Relaxed structures: amorphous Si58Mg29Y13 oxide

A learned potential made each cell by melting and quenching, and DFT then relaxed it at 0 K.

A cell of the glass, with its volume free (Mg11O61Si22Y4), relaxed in r2SCAN+rVV10:
98
Lattice="10.6225 0 0 0 10.6225 0 0 0 10.6225" pbc="T T T"
O 9.666 7.055 0.001
Si 3.824 3.796 0.075
Si 5.632 6.293 0.064
Si 8.215 0.339 0.226
O 8.856 1.83 0.172
Y 0.162 2.74 0.344
O 5.098 4.78 0.393
O 0.647 5.039 0.407
O 6.587 0.648 0.544
Mg 7.485 3.177 0.717
O 2.922 9.748 0.689
O 8.901 4.463 0.926
Si 9.844 5.734 0.936
O 2.66 6.498 0.968
Mg 3.832 7.996 1.106
O 3.032 3.675 1.501
O 5.679 7.061 1.534
O 8.921 10.256 1.477
O 4.344 0.955 2.042
Si 5.993 0.998 2.04
Si 3.236 10.344 2.222
O 6.584 2.465 2.374
O 10.126 6.228 2.473
O 0.19 8.737 2.525
Mg 2.699 5.424 2.649
O 0.552 2.943 2.657
Mg 2.565 2.33 2.795
Si 9.524 9.675 2.832
O 1.996 0.441 2.902
O 3.8 9.021 2.901
O 6.455 10.409 3.004
Si 5.768 6.518 3.114
O 6.984 5.525 3.295
Si 0.396 7.352 3.337
O 8.332 8.614 3.356
O 1.941 7.047 3.451
O 4.307 6.047 3.558
O 9.878 0.12 3.934
Si 6.945 9.192 3.928
Mg 7.037 3.609 3.978
Si 10.56 3.602 4.005
O 5.918 7.938 3.989
O 9.076 4.192 4.087
Mg 8.672 6.163 4.218
O 1.201 4.597 4.49
O 2.971 2.212 4.686
O 10.259 7.292 4.751
Y 3.548 7.802 4.9
Y 1.103 0.575 4.983
O 5.276 3.663 4.967
O 5.221 1.006 5.14
O 10.491 2.428 5.203
O 7.728 1.843 5.29
O 7.108 9.837 5.43
Si 4.379 2.386 5.46
O 7.752 6.778 5.781
Si 6.617 0.735 5.877
Si 1.586 5.1 6.046
Si 9.19 1.875 6.096
O 2.08 6.627 6.108
O 1.578 9.3 6.11
O 4.958 6.66 6.437
Mg 0.446 7.665 6.461
O 9.632 0.449 6.646
Mg 4.675 4.667 6.627
O 4.011 9.291 6.738
O 2.698 4.214 6.753
O 0.138 5.063 6.821
Si 6.581 6.724 6.813
O 2.284 0.952 7.038
O 4.521 2.603 7.11
O 9.007 3.048 7.185
Si 2.628 10.014 7.193
O 6.677 0.702 7.478
O 6.57 5.209 7.589
Y 8.28 9.491 7.599
O 6.647 7.978 7.841
Si 10.066 4.055 7.902
Mg 2.591 2.682 8.08
Mg 4.714 8.114 8.124
O 10.013 8.114 8.067
Mg 5.704 2.06 8.619
O 0.555 3.271 8.76
O 9.037 4.989 8.752
O 2.565 9.658 8.797
Si 7.432 4.839 8.947
O 1.309 6.873 9.269
O 6.923 3.401 9.44
Si 10.606 7.842 9.544
O 8.309 10.062 9.567
O 2.85 4.684 9.668
O 4.129 2.508 9.8
O 4.653 7.31 9.902
O 7.064 6.033 10.012
Si 1.792 10.174 10.161
Si 1.925 5.835 10.342
O 0.508 9.195 10.263
O 1.436 1.084 10.367

A cell of the glass, with its volume free (Mg11O64Si22Y6), relaxed in r2SCAN+rVV10:
103
Lattice="11.0309 0 0 0 11.0309 0 0 0 11.0309" pbc="T T T"
Y 5.242 1.735 0.087
Si 7.028 8.09 0.17
O 2.964 9.302 0.339
Si 4.466 9.896 0.325
O 3.073 1.995 0.413
Si 1.608 8.475 0.527
O 8.892 10.648 0.528
O 0.737 3.199 0.621
Si 2.363 3.422 0.555
O 5.203 4.164 0.623
O 5.623 8.786 0.586
Si 8.476 2.703 0.723
O 0.316 9.436 0.743
O 10.189 5.805 0.86
Si 0.13 1.729 1.074
O 7.133 1.911 1.123
O 8.257 4.125 1.545
Mg 6.727 5.426 1.507
O 7.96 8.486 1.455
O 9.664 2.009 1.628
O 4.425 10.918 1.611
O 1.591 7.338 1.654
Si 8.272 10.07 1.931
O 2.878 4.046 1.991
Si 4.52 4.03 2.113
Si 9.471 5.156 2.141
O 0.997 0.939 2.161
Mg 3.006 1.248 2.271
O 4.846 2.492 2.567
O 7.019 10.75 2.65
O 5.272 5.2 2.921
O 8.358 6.117 2.896
O 9.475 9.825 2.952
O 10.401 4.492 3.24
Si 1.694 7.542 3.309
Y 6.804 1.79 3.418
Mg 9.065 7.897 3.413
O 2.38 9.045 3.464
O 0.126 7.842 3.841
Y 4.53 9.976 3.767
Y 0.438 10.318 3.775
O 2.595 6.407 3.913
O 2.833 0.508 4.033
Mg 4.491 6.315 4.365
O 5.347 8.105 4.588
O 5.364 0.908 4.778
O 7.862 3.324 4.848
O 0.761 1.88 4.912
Mg 7.903 5.524 4.895
O 7.937 7.521 5.082
Y 11.015 3.888 5.195
Si 1.982 0.969 5.372
O 7.073 9.846 5.468
O 8.421 0.95 5.635
O 6.088 5.586 5.595
O 9.843 9.658 5.55
Si 6.606 8.257 5.656
Mg 10.633 7.823 5.815
O 1.357 10.574 5.868
O 9.81 5.926 6.04
Si 8.499 10.383 6.041
Si 4.52 0.698 6.133
Si 8.333 2.495 6.168
O 3.749 5.898 6.235
O 4.193 10.128 6.206
O 1.497 7.518 6.341
O 3.133 1.529 6.375
O 1.442 4.745 6.353
Mg 2.459 9.202 6.639
O 4.998 3.432 6.688
Si 5.098 5.079 6.74
Si 2.178 6.078 6.726
O 9.671 3.09 6.813
O 6.212 8.152 7.261
O 5.424 0.945 7.476
O 7.36 2.646 7.508
Si 9.425 6.105 7.614
O 8.36 10.203 7.683
Si 5.746 2.53 7.816
O 9.482 7.762 7.858
O 7.983 5.536 8.005
Mg 5.03 9.701 8.114
O 5.322 5.405 8.28
O 2.312 6.182 8.37
O 3.273 8.744 8.355
Mg 8.862 3.743 8.573
O 10.385 5.283 8.632
Mg 6.597 6.75 8.716
Si 8.873 9.051 8.682
Si 2.959 7.428 9.23
O 5.364 2.876 9.311
O 10.132 9.63 9.5
O 7.642 8.594 9.705
Mg 4.462 4.958 9.963
O 4.912 10.689 10.016
O 4.168 6.931 10.114
O 1.51 7.636 10.148
O 8.822 2.917 10.242
Y 0.577 5.515 10.342
O 2.557 4.476 10.408
O 0.027 0.813 10.742
O 6.88 6.529 10.931
Si 10.359 10.401 10.89

A cell of the glass, with its volume free (Mg11O61Si22Y4), relaxed in r2SCAN+rVV10:
98
Lattice="10.6923 0 0 0 10.6923 0 0 0 10.6923" pbc="T T T"
Si 2.745 4.932 0.016
Mg 8.818 7.452 0.023
Mg 5.458 6.497 0.219
O 6.29 9.431 0.196
O 1.532 0.328 0.257
O 8.863 3.608 0.334
Mg 10.435 5.058 0.251
O 4.246 4.966 0.633
Si 0.077 1.018 0.724
O 3.869 1.72 0.916
O 1.545 5.049 1.085
O 3.718 9.757 1.071
Si 2.926 0.462 1.24
Si 5.258 9.335 1.366
O 9.217 5.971 1.478
O 9.747 0.152 1.613
O 0.536 2.259 1.666
O 5.163 7.718 1.856
Mg 7.895 3.55 2.033
O 6.366 2.209 2.243
O 9.03 8.361 2.234
O 0.8 9.169 2.422
Y 4.611 3.625 2.463
O 6.58 5.02 2.555
O 2.665 7.507 2.593
Si 9.974 9.647 2.632
O 2.389 0.695 2.743
O 5.678 10.183 2.737
Si 9.434 6.851 2.777
Si 1.51 2.067 3.025
O 2.503 3.33 3.008
Mg 1.894 5.206 3.104
Si 4.179 7.209 3.092
Si 6.409 0.909 3.155
O 0.306 6.758 3.265
O 4.008 5.626 3.363
Si 1.384 8.049 3.423
O 7.921 0.596 3.543
Si 7.302 5.239 4.011
O 8.452 6.501 4.025
O 8.168 3.856 4.113
O 9.834 9.851 4.241
O 0.662 1.808 4.316
O 4.62 7.857 4.484
O 5.631 1.076 4.624
O 4.83 3.577 4.831
O 1.625 8.379 4.91
Si 8.482 10.521 4.892
Mg 5.499 9.52 4.982
O 1.91 5.142 5.09
O 6.464 5.8 5.263
O 7.449 9.322 5.254
Si 5.305 2.318 5.673
Y 4.234 5.701 5.662
Mg 8.713 2.967 5.761
O 8.947 1 5.886
Mg 7.72 7.455 5.974
Y 0.492 1.097 6.32
O 10.541 3.515 6.26
Si 0.962 4.701 6.313
O 6.663 2.694 6.564
O 4.16 1.787 6.684
Mg 2.009 8.473 6.709
O 2.346 10.487 6.654
O 4.927 9.933 6.77
O 0.296 6.066 6.949
Si 3.775 0.275 7.225
O 3.357 6.963 7.21
O 2.036 4.17 7.454
O 6.441 7.349 7.515
O 9.366 8.014 7.452
O 8.433 5.708 7.556
O 10.596 10.258 7.841
Si 9.825 6.52 7.971
O 7.84 10.015 8.147
Si 6.742 3.106 8.194
O 6.201 4.675 8.231
O 1.476 1.719 8.286
O 8.374 2.952 8.432
Si 7.022 6.096 8.353
Si 9.314 9.448 8.435
Si 1.538 3.246 8.679
O 2.087 8.529 8.703
Y 5.94 9.283 8.702
Si 3.138 7.307 8.805
O 3.767 0.261 8.855
Mg 1.613 10.414 8.938
O 5.909 2.229 9.173
O 0.089 3.723 9.334
O 10.047 6.357 9.536
O 2.479 6.028 9.57
O 4.525 7.613 9.581
Mg 4.151 1.987 9.736
Si 9.382 2.876 9.706
O 2.675 3.472 9.855
O 7.17 6.523 9.92
O 9.528 9.038 9.96
O 9.944 1.403 10.081

A cell of the glass, with its volume free (Mg11O64Si22Y6), relaxed in r2SCAN+rVV10:
103
Lattice="11.1518 0 0 0 11.1518 0 0 0 11.1518" pbc="T T T"
O 8.431 2.392 0.005
O 0.874 1.521 0.208
O 4.313 8.076 0.408
Y 7.065 4.085 0.508
Si 0.315 0.059 0.576
Si 7.176 7.475 0.625
O 6.246 6.155 0.656
O 9.894 0.247 0.833
Mg 4.231 6.196 0.922
Si 9.532 5.68 1.246
O 11.071 6.14 1.233
Mg 4.365 2.22 1.292
O 8.572 6.996 1.423
O 3.368 0.573 1.54
O 5.992 0.997 1.549
O 2.352 6.074 1.499
Y 5.161 10.031 1.532
O 6.659 8.518 1.735
O 0.991 10.605 1.972
O 4.723 4.035 2.198
Si 1.079 6.426 2.432
O 9.178 4.701 2.496
Si 2.524 10.914 2.616
O 7.623 2.784 2.688
Si 6.85 1.359 2.84
O 0.866 7.875 3.011
O 3.489 9.669 3.027
O 7.934 0.243 3.229
Mg 10.808 9.268 3.314
Mg 7.441 7.475 3.37
Si 9.035 3.351 3.451
O 6.185 5.856 3.543
O 8.868 8.966 3.474
O 10.264 2.359 3.557
Si 4.971 4.799 3.588
O 0.694 5.284 3.568
O 2.231 0.623 3.995
O 5.72 1.363 4.026
O 6.307 9.424 4.097
Si 7.814 10.019 4.076
O 3.646 5.586 4.161
Mg 4.488 9.178 4.667
O 5.469 3.796 4.842
Mg 11.101 1.273 4.932
O 8.544 3.794 4.927
O 10.893 10.422 4.941
O 8.047 6.801 5.135
Mg 7.109 5.083 5.163
Si 0.602 5.347 5.177
Si 5.52 2.236 5.375
Si 2.879 0.605 5.51
Si 3.234 6.29 5.576
O 1.627 6.516 5.642
O 8.336 10.348 5.61
O 3.914 1.907 5.744
O 10.296 5.645 5.848
O 3.938 7.715 5.843
O 0.86 3.901 5.882
O 3.587 10.394 5.934
O 10.076 8.191 6.048
Si 9.866 9.783 6.032
Si 9.219 6.846 6.21
O 1.638 1.131 6.388
Mg 9.879 3.577 6.4
O 6.538 1.885 6.519
O 10.112 1.653 6.631
O 3.54 5.25 6.779
O 6.652 5.142 7.027
Y 2.555 3.197 7.126
Mg 3.176 8.945 7.255
Y 8.188 0.75 7.433
O 9.892 10.292 7.538
O 8.723 6.498 7.728
Y 0.303 0.451 8.125
O 8.939 3.922 8.144
O 1.511 9.586 8.108
Si 7.846 5.143 8.153
O 7.165 10.166 8.306
Y 4.998 5.816 8.361
O 4.156 3.514 8.57
O 4.292 8.016 8.73
O 1.525 2.225 8.872
O 9.655 1.164 9.4
O 6.907 5.136 9.473
Si 1.469 9.132 9.682
Si 7.022 9.783 9.822
Mg 9.714 3.485 9.942
O 1.26 7.603 10
Si 4.223 8.81 10.147
Si 4.134 3.7 10.154
O 2.906 9.747 10.209
O 3.892 5.308 10.326
O 7.403 8.253 10.346
O 5.435 9.945 10.319
Si 1.423 2.709 10.417
O 0.529 4.048 10.413
O 0.454 10.248 10.409
Si 8.893 0.887 10.839
O 7.75 10.902 10.753
O 5.376 3.025 10.895
Mg 1.313 5.907 10.896
O 2.922 2.968 11.007
O 9.091 4.972 11.047

A cell of the glass, with its volume free (Mg11O61Si22Y4), relaxed in r2SCAN+rVV10:
98
Lattice="10.7491 0 0 0 10.7491 0 0 0 10.7491" pbc="T T T"
O 3.999 0.569 0.105
O 3.995 3.434 0.076
O 8.408 1.076 0.197
Si 6.92 0.464 0.383
O 10.287 3.174 0.406
O 0.862 7.478 0.914
Mg 2.866 7.092 0.989
O 8.617 7.377 1.036
O 6.934 9.764 1.141
O 2.055 9.796 1.19
O 6.16 1.547 1.364
Y 10.497 5.296 1.525
Si 0.637 8.991 1.51
Mg 9.694 1.239 1.621
Si 3.57 3.956 1.622
O 3.88 5.503 1.575
O 10.05 9.855 1.82
O 1.953 3.736 1.861
O 6.25 6.867 1.961
Si 7.823 6.688 2.276
O 8.416 5.216 2.44
O 0.766 1.297 2.534
O 4.422 3.004 2.597
Mg 8.197 9.599 2.603
Si 5.684 1.98 2.845
Si 1.059 2.808 2.958
O 3.111 7.493 3.034
O 10.364 3.526 3.05
O 0.854 6.049 3.21
O 0.871 8.762 3.234
Mg 4.689 6.336 3.253
O 8.76 0.574 3.384
O 5.049 0.661 3.611
Mg 8.488 3.696 3.555
O 8.259 7.597 3.625
Mg 10.746 10.601 3.625
Si 1.636 7.362 3.693
O 6.815 2.684 3.76
O 6.5 9.189 3.96
O 2.02 2.885 4.26
O 4.023 4.861 4.644
Si 5.542 10.309 4.679
O 6.073 6.574 4.767
Si 7.071 7.849 4.775
Si 2.885 3.863 5.194
O 4.386 9.334 5.315
O 10.482 0.628 5.377
Y 8.313 1.332 5.412
O 1.554 7.27 5.36
O 8.698 3.526 5.513
O 6.416 0.235 5.843
O 10.043 5.788 5.824
O 1.928 10.042 5.801
Mg 5.556 5.043 5.862
O 1.803 4.699 6.078
O 3.705 2.832 6.2
Si 0.891 6.043 6.17
O 7.507 8.252 6.263
Si 0.785 0.242 6.48
Si 9.083 4.677 6.537
Si 3.329 9.637 6.49
O 1.607 1.528 7.101
O 7.628 5.309 7.077
O 3.922 0.262 7.192
Si 3.21 1.713 7.249
O 8.457 0.863 7.532
O 3.17 8.469 7.605
O 0.14 10.123 7.683
O 5.273 4.703 7.785
O 0.856 6.252 7.804
O 9.877 4.212 7.888
Mg 7.324 7.168 7.887
Y 7.081 10.083 7.857
Si 6.752 4.664 8.526
O 5.535 8.054 8.55
O 3.608 2.363 8.702
Si 0.173 5.134 8.776
O 7.293 3.265 8.926
Si 3.97 7.814 8.867
Mg 3.727 4.539 9.001
O 8.139 8.429 9.12
Mg 8.581 1.896 9.167
Si 0.461 10.515 9.208
O 1.256 3.96 9.271
O 2.107 10.492 9.339
O 10.694 1.365 9.355
O 3.444 6.403 9.425
O 6.911 5.939 9.483
O 6.321 0.202 9.657
O 10.249 5.867 10.007
Si 0.632 2.658 10.14
Mg 9.711 7.786 10.158
O 10.701 9.442 10.24
Si 3.471 1.978 10.288
O 3.766 8.67 10.355
O 1.936 1.946 10.739
Y 6.615 7.938 10.659
Si 2.959 10.081 10.657

A cell of the glass, with its volume free (Mg11O64Si22Y6), relaxed in r2SCAN+rVV10:
103
Lattice="10.747 0 0 0 10.747 0 0 0 10.747" pbc="T T T"
O 2.669 9.248 0.096
Si 0.255 1.429 0.239
O 9.211 6.333 0.208
Si 4.285 9.68 0.391
O 1.38 6.976 0.491
O 6.892 7.336 0.593
Si 7.985 0.92 0.7
O 4.472 0.445 0.751
O 4.544 6.044 0.765
O 0.024 9.167 0.891
Si 1.506 8.573 1.013
O 9.531 1.495 1.053
O 6.951 2.126 1.138
Y 1.236 4.697 1.133
O 1.345 0.956 1.342
Si 5.485 7.249 1.393
O 7.777 10.394 1.629
O 4.67 8.625 1.665
Y 8.776 8.512 1.828
Mg 5.542 1.133 2.148
O 2.486 3.209 2.28
O 10.139 4.384 2.38
O 2.033 8.472 2.562
Si 1.826 1.766 2.653
Mg 9.478 2.559 2.83
O 2.537 5.852 2.767
Y 4.293 4.486 2.874
O 5.747 6.742 2.928
O 8.415 6.321 3.135
O 0.172 6.796 3.333
O 2.924 0.79 3.361
Si 9.84 5.555 3.437
Si 1.81 7.086 3.498
O 5.368 10.523 3.529
O 0.485 1.996 3.558
O 4.855 2.372 3.608
O 6.493 4.502 3.564
O 7.646 8.791 3.669
Si 6.937 6.023 3.85
Mg 3.662 9.305 3.916
O 8.122 2.233 4.234
Si 6.543 9.732 4.319
Si 3.913 1.39 4.64
Mg 6.319 3.061 4.849
O 9.72 4.943 4.924
O 2.409 7.68 4.86
O 4.129 4.704 5.068
O 1.438 4.733 5.249
O 5.504 8.826 5.247
O 2.706 2.445 5.288
O 7.239 0.032 5.372
O 9.787 0.499 5.38
Si 8.325 1.202 5.446
O 6.976 6.399 5.416
Mg 0.715 1.863 5.47
O 3.385 10.636 5.451
Si 2.806 4.045 5.762
O 5.052 1.677 5.925
O 10.395 8.654 5.962
Si 0.013 4.706 6.266
Si 10.281 10.146 6.522
O 1.02 0.202 6.599
O 6.737 3.936 6.612
Mg 1.322 7.739 6.552
Y 8.77 7.028 6.667
O 8.305 1.966 6.879
O 0.51 3.219 6.927
O 0.211 6.202 6.877
Si 5.8 8.809 6.852
Si 2.568 10.523 6.855
Y 5.232 5.444 7.008
O 9.239 4.581 7.233
O 7.352 8.669 7.224
O 3.133 4.211 7.347
O 4.918 7.592 7.418
O 2.573 9.053 7.415
Si 4.878 1.115 7.476
Si 8.029 3.477 7.467
O 5.419 10.3 7.509
O 3.207 0.978 7.78
O 9.509 10.171 7.895
O 5.413 2.096 8.55
O 7.995 6.467 8.703
Mg 7.696 9.988 8.699
Y 1.833 3.044 8.78
Mg 3.725 8.333 8.772
O 0.667 7.945 8.863
O 8.002 3.537 9.081
O 5.259 5.158 9.142
O 2.962 6.572 9.3
Mg 9.359 4.982 9.381
O 0.658 5.205 9.478
O 0.43 0.612 9.649
Si 1.286 6.686 9.587
Mg 10.419 9.529 9.569
O 7.741 0.757 9.877
Mg 6.628 2.464 9.904
O 5.067 9.036 9.907
Si 4.003 5.436 10.041
Si 8.109 7.185 10.142
O 8.551 8.747 10.064
O 3.034 4.212 10.425
O 0.543 2.991 10.638
